Relaxed crystal structures

K2LiRhBr6 (P-3m1), relaxed in r2SCAN+rVV10:
{"group": "P-3m1", "cell": {"a": 7.184, "c": 6.327}, "sites": [["K", "2d", "1/3", "2/3", 0.3009], ["Li", "1a", 0, 0, 0], ["Rh", "1b", 0, 0, 0.5], ["Br", "6i", 0.1633, 0.8367, 0.7294]]}

Cs2LiScBr6 (P-3m1), relaxed in r2SCAN+rVV10:
{"group": "P-3m1", "cell": {"a": 7.552, "c": 6.416}, "sites": [["Cs", "2d", "1/3", "2/3", 0.248], ["Li", "1a", 0, 0, 0], ["Sc", "1b", 0, 0, 0.5], ["Br", "6i", 0.1633, 0.8367, 0.7431]]}

CsRbSc2Br6 (P-6m2), relaxed in r2SCAN+rVV10:
{"group": "P-6m2", "cell": {"a": 7.683, "c": 6.172}, "sites": [["Cs", "1f", "2/3", "1/3", 0.5], ["Rb", "1c", "1/3", "2/3", 0], ["Sc", "2g", 0, 0, 0.2506], ["Br", "3k", 0.1701, 0.8299, 0.5], ["Br", "3j", 0.8307, 0.1693, 0]]}

Cs2CaScBr6 (P-6m2), relaxed in r2SCAN+rVV10:
{"group": "P-6m2", "cell": {"a": 7.815, "c": 12.919}, "sites": [["Cs", "1e", "2/3", "1/3", 0], ["Cs", "1d", "1/3", "2/3", 0.5], ["Cs", "2g", 0, 0, 0.2511], ["Sc", "2h", "1/3", "2/3", 0.112], ["Ca", "2i", "2/3", "1/3", 0.3621], ["Br", "3j", 0.1649, 0.8351, 0], ["Br", "3k", 0.8339, 0.1661, 0.5], ["Br", "6n", 0.4948, 0.5052, 0.2407]]}

Cs2LiYBr6 (Fm-3m), relaxed in r2SCAN+rVV10:
{"group": "Fm-3m", "cell": {"a": 10.961}, "sites": [["Cs", "8c", 0.25, 0.25, 0.25], ["Y", "4a", 0, 0, 0], ["Li", "4b", 0.5, 0.5, 0.5], ["Br", "24e", 0.2528, 0, 0]]}

Cs2CaYBr6 (P-6m2), relaxed in r2SCAN+rVV10:
{"group": "P-6m2", "cell": {"a": 7.935, "c": 13.233}, "sites": [["Cs", "1e", "2/3", "1/3", 0], ["Cs", "1d", "1/3", "2/3", 0.5], ["Cs", "2g", 0, 0, 0.2532], ["Y", "2h", "1/3", "2/3", 0.1191], ["Ca", "2i", "2/3", "1/3", 0.367], ["Br", "3j", 0.1607, 0.8393, 0], ["Br", "3k", 0.833, 0.167, 0.5], ["Br", "6n", 0.4993, 0.5007, 0.2465]]}

Cs2SrScBr6 (P-6m2), relaxed in r2SCAN+rVV10:
{"group": "P-6m2", "cell": {"a": 7.925, "c": 13.312}, "sites": [["Cs", "1e", "2/3", "1/3", 0], ["Cs", "1d", "1/3", "2/3", 0.5], ["Cs", "2g", 0, 0, 0.2442], ["Sc", "2h", "1/3", "2/3", 0.1085], ["Sr", "2i", "2/3", "1/3", 0.3591], ["Br", "3j", 0.1663, 0.8337, 0], ["Br", "3k", 0.8389, 0.1611, 0.5], ["Br", "6n", 0.4916, 0.5084, 0.2334]]}

Cs2CaScBr6 (R3m), relaxed in r2SCAN+rVV10:
{"group": "R3m", "cell": {"a": 7.834, "c": 38.587}, "sites": [["Cs", "3a", 0, 0, 0.6667], ["Cs", "3a", 0, 0, 0.4156], ["Cs", "3a", 0, 0, 0.8329], ["Cs", "3a", 0, 0, 0.25], ["Sc", "3a", 0, 0, 0.0371], ["Sc", "3a", 0, 0, 0.9617], ["Ca", "3a", 0, 0, 0.1238], ["Ca", "3a", 0, 0, 0.5441], ["Br", "9b", 0.168, 0.832, -0.0011], ["Br", "9b", 0.8332, 0.1668, 0.0789], ["Br", "9b", 0.1675, 0.8325, 0.167], ["Br", "9b", 0.8383, 0.1617, 0.9188]]}

Cs2CaLaBr6 (R3m), relaxed in r2SCAN:
{"group": "R3m", "cell": {"a": 8.168, "c": 40.69}, "sites": [["Cs", "3a", 0, 0, 0.6667], ["Cs", "3a", 0, 0, 0.4134], ["Cs", "3a", 0, 0, 0.8253], ["Cs", "3a", 0, 0, 0.2413], ["La", "3a", 0, 0, 0.0349], ["La", "3a", 0, 0, 0.9512], ["Ca", "3a", 0, 0, 0.1201], ["Ca", "3a", 0, 0, 0.5329], ["Br", "9b", 0.1755, 0.8245, -0.0073], ["Br", "9b", 0.8286, 0.1714, 0.0799], ["Br", "9b", 0.1665, 0.8335, 0.1606], ["Br", "9b", 0.8288, 0.1712, 0.908]]}

Cs2CaYBr6 (R3m), relaxed in r2SCAN+rVV10:
{"group": "R3m", "cell": {"a": 7.944, "c": 39.231}, "sites": [["Cs", "3a", 0, 0, 0.6667], ["Cs", "3a", 0, 0, 0.4153], ["Cs", "3a", 0, 0, 0.8308], ["Cs", "3a", 0, 0, 0.2476], ["Y", "3a", 0, 0, 0.0384], ["Y", "3a", 0, 0, 0.958], ["Ca", "3a", 0, 0, 0.123], ["Ca", "3a", 0, 0, 0.54], ["Br", "9b", 0.1729, 0.8271, -0.0024], ["Br", "9b", 0.8289, 0.1711, 0.0805], ["Br", "9b", 0.1666, 0.8334, 0.1655], ["Br", "9b", 0.8331, 0.1669, 0.9156]]}

Cs2CaYBr6 (R3m), relaxed in r2SCAN:
{"group": "R3m", "cell": {"a": 8.059, "c": 39.496}, "sites": [["Cs", "3a", 0, 0, 0.6667], ["Cs", "3a", 0, 0, 0.4148], ["Cs", "3a", 0, 0, 0.8305], ["Cs", "3a", 0, 0, 0.2473], ["Y", "3a", 0, 0, 0.0376], ["Y", "3a", 0, 0, 0.9572], ["Ca", "3a", 0, 0, 0.123], ["Ca", "3a", 0, 0, 0.5397], ["Br", "9b", 0.1707, 0.8293, -0.0031], ["Br", "9b", 0.8315, 0.1685, 0.0801], ["Br", "9b", 0.1669, 0.8331, 0.1651], ["Br", "9b", 0.8331, 0.1669, 0.9151]]}

Cs2CaYBr6 (P-6m2), relaxed in r2SCAN+rVV10:
{"group": "P-6m2", "cell": {"a": 7.807, "c": 13.406}, "sites": [["Cs", "1e", "2/3", "1/3", 0], ["Cs", "1f", "2/3", "1/3", 0.5], ["Cs", "2h", "1/3", "2/3", 0.2571], ["Y", "2g", 0, 0, 0.118], ["Ca", "2g", 0, 0, 0.3693], ["Br", "3j", 0.1746, 0.8254, 0], ["Br", "3k", 0.1689, 0.8311, 0.5], ["Br", "6n", 0.8283, 0.1717, 0.2436]]}

Cs2CaYBr6 (P-3m1), relaxed in r2SCAN+rVV10:
{"group": "P-3m1", "cell": {"a": 7.828, "c": 6.668}, "sites": [["Cs", "2d", "1/3", "2/3", 0.2529], ["Ca", "1a", 0, 0, 0], ["Y", "1b", 0, 0, 0.5], ["Br", "6i", 0.1724, 0.8276, 0.7448]]}
